Relaxed point defects in NbN (P-6m2)

Each is one defect in a periodic cell, named by the atoms that it adds and removes. Nearby atoms may have rearranged, and its site needn't be the most stable one. Unless it was free, the lattice is the bulk crystal's, which may come from another functional.

S in place of one N atom (N31Nb32S), relaxed in r2SCAN:
64
Lattice="-1.4764 7.6718 -5.753 7.3822 2.5573 -5.753 1.4764 -7.6718 -5.753" pbc="T T T"
Nb 7.383 2.468 -14.326
N 7.376 -0.84 -12.955
N 2.973 1.702 -12.962
N 4.422 -0.848 -12.941
N 5.896 1.695 -12.933
N 4.415 4.261 -12.934
N 5.899 6.832 -12.934
Nb 7.303 -2.512 -11.561
Nb 2.948 0.003 -11.507
Nb 5.893 0.011 -11.504
Nb 4.442 2.561 -11.504
Nb 5.911 5.112 -11.496
N 5.883 -3.391 -10.068
N 1.471 -0.879 -10.068
N 4.41 -0.841 -10.068
N 7.354 -0.842 -10.068
S 0 1.705 -10.068
N 2.973 1.723 -10.068
N 5.905 1.708 -10.068
N 1.501 4.27 -10.068
N 4.436 4.266 -10.068
N 2.953 6.819 -10.068
N 5.906 6.811 -10.068
N 4.435 9.351 -10.068
Nb 5.91 -5.112 -8.633
Nb 1.48 -2.57 -8.632
Nb 4.413 -2.552 -8.632
Nb 7.303 -2.512 -8.574
Nb 2.948 0.003 -8.629
Nb 5.893 0.011 -8.632
Nb 1.554 2.601 -8.573
Nb 4.442 2.561 -8.632
Nb 2.959 5.126 -8.63
Nb 5.911 5.112 -8.64
Nb 4.422 7.661 -8.63
N 2.956 -3.396 -7.203
N 1.489 -0.868 -7.173
N 4.422 -0.848 -7.194
N 0.003 1.703 -7.163
N 2.973 1.702 -7.173
N 5.896 1.695 -7.203
N 1.48 4.276 -7.18
N 4.415 4.261 -7.202
N 0.012 6.803 -7.209
Nb 3.031 -5.071 -5.81
Nb 4.435 -2.546 -5.752
Nb 5.899 -0.011 -5.752
Nb 7.383 2.468 -5.81
Nb 0.003 5.102 -5.751
Nb 2.936 5.12 -5.751
Nb 1.477 -2.562 -5.75
Nb 0.005 0.001 -5.742
Nb 2.956 -0.002 -5.749
Nb 1.478 2.553 -5.742
Nb 4.433 2.559 -5.75
N 1.482 -0.861 -4.315
N 0.005 1.702 -4.315
N 2.963 1.704 -4.315
N 1.473 4.261 -4.315
Nb 1.477 -2.562 -2.88
Nb 0.005 0.001 -2.888
Nb 2.956 -0.002 -2.881
Nb 1.478 2.553 -2.888
N 0.003 1.703 -1.467
